CoGa2 (Cmcm)

The starting structure is a guess, made by putting other elements into another crystal's structure, and relaxing or resizing it with learned potentials.

How was it computed?
Our DFT code relaxed the cell in r2SCAN, with our DFT code's soft PAW datasets, plane waves to 500 eV, Gaussian smearing of 0.1 eV. That geometry also served for the hybrid HSE06 (our DFT code). A copy was also relaxed with PBEsol (our DFT code).

Computing times, on virtual CPUs of a shared AMD EPYC server
Method | k-points | One run
r2SCAN (our DFT code) | 9×9×3 | 76 s on 2 CPUs
r2SCAN (VASP) | 9×9×3 | not given
PBEsol (our DFT code) | 9×9×3 | 93 s on 1 CPU
r2SCAN+rVV10 (our DFT code) | 9×9×3 | 57 s on 2 CPUs
HSE06 (our DFT code) | 9×9×3 | 65 s on 16 CPUs
HISS (our DFT code) | 9×9×3 | 69 s on 16 CPUs
One run is the wall time to compute the 18-atom cell from scratch, at fixed geometry with those k-points, plus any analysis of its bands, orbitals and charges, which differs between methods.

The properties listed below are for a state with no moment on Co. HSE06 tends to make a metal's bands too wide and its moments too large, so a GGA is often nearer to measurement. The density of states is a broadened average over interpolated bands, and can be 20% or more from the value at the Fermi level itself.

Where are the atoms?
data_CoGa2
_symmetry_space_group_name_H-M 'Cmcm'
_symmetry_Int_Tables_number 63
_cell_length_a 3.719
_cell_length_b 12.567
_cell_length_c 10.356
_cell_angle_alpha 90
_cell_angle_beta 90
_cell_angle_gamma 90
loop_
_atom_site_label
_atom_site_fract_x
_atom_site_fract_y
_atom_site_fract_z
Co1 0 0.1453 0.75
Co2 0 0.6444 0.1294
Ga1 0 0.2402 0.25
Ga2 0 0.0437 0.25
Ga3 0 0.179 0.518
Ga4 0 0.444 0.1068

What does the calculation predict?
Property | Method and value
Formation energy (eV/atom) | r2SCAN gives −0.146, PBEsol gives −0.273
Volume per atom (Å³) | r2SCAN gives 13.44, PBEsol gives 13.35
Bulk modulus (GPa) | PBEsol gives 146
Density of states within 0.4 eV of E_F (states/eV per atom) | r2SCAN gives 0.38, HSE06 gives 0.23, PBEsol gives 0.42
Shear modulus (GPa) | PBEsol gives 67
Debye temperature from elasticity (K) | PBEsol gives 399

It has no band gap in r2SCAN, and the states at the Fermi level are mainly Co d. It has none in HSE06 or HISS either.

What is known of its stability?
At 0 K, PBEsol finds no imaginary vibration at the zone centre.